Relaxed structures: CaPdAs2

One point defect at a time was put into CaPdAs2: Ca vacancy; He interstitial. The perfect cell has 32 atoms. Its lattice was held, and the atoms relaxed.

CaPdAs2 (P21/m), relaxed in r2SCAN:
{"group": "P2_1/m", "cell": {"a": 4.262, "b": 4.683, "c": 8.614, "beta": 104.32}, "sites": [["As", "2e", 0.258, 0.75, 0.5172], ["As", "2e", 0.4691, 0.25, 0.9376], ["Ca", "2e", 0.1051, 0.25, 0.2102], ["Pd", "2e", 0.3216, 0.25, 0.6422]]}

CaPdAs2 (P21/m), relaxed in PBEsol:
{"group": "P2_1/m", "cell": {"a": 4.193, "b": 4.631, "c": 8.617, "beta": 104.08}, "sites": [["As", "2e", 0.2585, 0.25, 0.5162], ["As", "2e", 0.4688, 0.75, 0.9378], ["Ca", "2e", 0.1054, 0.75, 0.2107], ["Pd", "2e", 0.3227, 0.75, 0.6462]]}

A neutral Ca vacancy in CaPdAs2 (P21/m), 32-atom cell, relaxed in r2SCAN:
31
Lattice="0 0 9.3669 8.5232 0 -4.6834 2.1308 8.3468 -4.6834" pbc="T T T"
Pd 8.581 5.353 -5.854
As 8.524 7.818 -5.854
Ca 6.381 6.632 -3.578
As 6.402 0.516 -3.505
Pd 6.409 2.981 -3.536
As 4.269 4.301 -3.508
As 8.508 4.344 -3.511
Ca 2.143 6.584 -3.516
Ca 8.496 1.747 -1.171
As 6.345 3.936 -1.171
As 2.191 3.967 -1.171
Pd 8.447 5.349 -1.171
Pd 4.289 5.369 -1.171
As 4.231 7.83 -1.171
As 8.557 7.815 -1.171
As 2.125 0.538 1.162
As 6.402 0.516 1.163
Pd 2.107 3.008 1.191
Pd 6.409 2.981 1.194
As 4.269 4.301 1.166
As 8.508 4.344 1.169
Ca 2.143 6.584 1.175
Ca 6.381 6.632 1.236
Ca 4.262 1.761 3.513
Ca 8.554 1.752 3.513
As 6.408 4.038 3.513
As 2.108 4.051 3.513
Pd 4.259 5.365 3.513
As 4.263 7.834 3.513
Pd 2.107 3.008 5.834
As 2.125 0.538 5.863

A neutral Ca vacancy in CaPdAs2 (P21/m), 32-atom cell, relaxed in PBEsol:
31
Lattice="0 0 9.2623 8.3855 0 -4.6312 2.0964 8.3582 -4.6312" pbc="T T T"
Pd 8.445 5.399 -5.789
As 8.365 7.841 -5.789
As 6.291 0.516 -3.465
Pd 6.31 2.954 -3.503
As 4.199 4.292 -3.471
As 8.373 4.343 -3.473
Ca 2.108 6.589 -3.476
Ca 6.278 6.621 -3.509
Ca 8.36 1.756 -1.158
As 6.241 3.946 -1.158
As 2.152 3.977 -1.158
Pd 4.215 5.407 -1.158
Pd 8.309 5.389 -1.158
As 4.162 7.844 -1.158
As 8.423 7.83 -1.158
As 2.098 0.536 1.149
As 6.291 0.516 1.15
Pd 2.07 2.978 1.185
Pd 6.31 2.954 1.187
As 4.199 4.292 1.156
As 8.373 4.343 1.158
Ca 2.108 6.589 1.161
Ca 6.278 6.621 1.193
Ca 4.194 1.77 3.473
Ca 8.413 1.761 3.473
As 2.075 4.073 3.473
As 6.306 4.061 3.473
Pd 4.192 5.408 3.473
As 4.209 7.854 3.473
As 2.098 0.536 5.798
Pd 2.07 2.978 5.762

A neutral He interstitial in CaPdAs2 (P21/m), 32-atom cell, relaxed in r2SCAN:
33
Lattice="0 0 9.3669 8.5232 0 -4.6834 2.1308 8.3468 -4.6834" pbc="T T T"
As 8.454 7.891 -5.96
Pd 8.513 5.413 -5.873
As 6.914 0.547 -3.513
Pd 6.412 2.975 -3.513
As 4.287 4.272 -3.513
As 8.501 4.373 -3.513
Ca 2.244 6.528 -3.513
Ca 6.374 6.596 -3.513
As 2.122 4.079 -1.178
As 6.398 4.062 -1.178
Pd 4.27 5.386 -1.167
Pd 8.513 5.413 -1.152
Ca 8.525 1.795 -1.147
As 4.319 7.875 -1.097
As 8.454 7.891 -1.065
Ca 4.249 1.839 -0.965
As 2.146 0.541 1.171
As 6.354 0.535 1.171
Pd 2.084 3.024 1.171
Pd 6.417 3.016 1.171
As 4.254 4.335 1.171
As 8.523 4.36 1.171
Ca 2.039 6.568 1.171
Ca 6.374 6.635 1.171
Ca 4.249 1.839 3.307
As 4.319 7.875 3.438
Ca 8.525 1.795 3.489
As 2.122 4.079 3.52
As 6.398 4.062 3.52
Pd 4.27 5.386 3.508
As 1.679 0.548 5.854
He 4.294 0.76 5.854
Pd 2.131 2.991 5.854

A neutral He interstitial in CaPdAs2 (P21/m), 32-atom cell, relaxed in PBEsol:
33
Lattice="0 0 9.2623 8.3855 0 -4.6312 2.0964 8.3582 -4.6312" pbc="T T T"
As 8.321 7.904 -5.875
Pd 8.376 5.455 -5.804
As 6.81 0.547 -3.473
Pd 6.299 2.94 -3.473
As 4.216 4.28 -3.473
As 8.357 4.363 -3.473
Ca 2.198 6.536 -3.473
Ca 6.274 6.613 -3.473
As 2.09 4.093 -1.164
As 6.294 4.079 -1.164
Pd 4.202 5.434 -1.154
Ca 8.388 1.811 -1.143
Pd 8.376 5.455 -1.143
As 4.249 7.892 -1.091
As 8.321 7.904 -1.072
Ca 4.183 1.845 -0.987
As 2.101 0.544 1.158
As 6.265 0.538 1.158
Pd 2.053 2.999 1.158
Pd 6.314 2.99 1.158
As 4.187 4.331 1.158
As 8.391 4.356 1.158
Ca 2.014 6.566 1.158
Ca 6.274 6.64 1.158
Ca 4.183 1.845 3.302
As 4.249 7.892 3.407
Ca 8.388 1.811 3.458
As 2.09 4.093 3.48
As 6.294 4.079 3.48
Pd 4.202 5.434 3.47
As 1.625 0.552 5.789
He 4.216 0.693 5.789
Pd 2.103 2.959 5.789
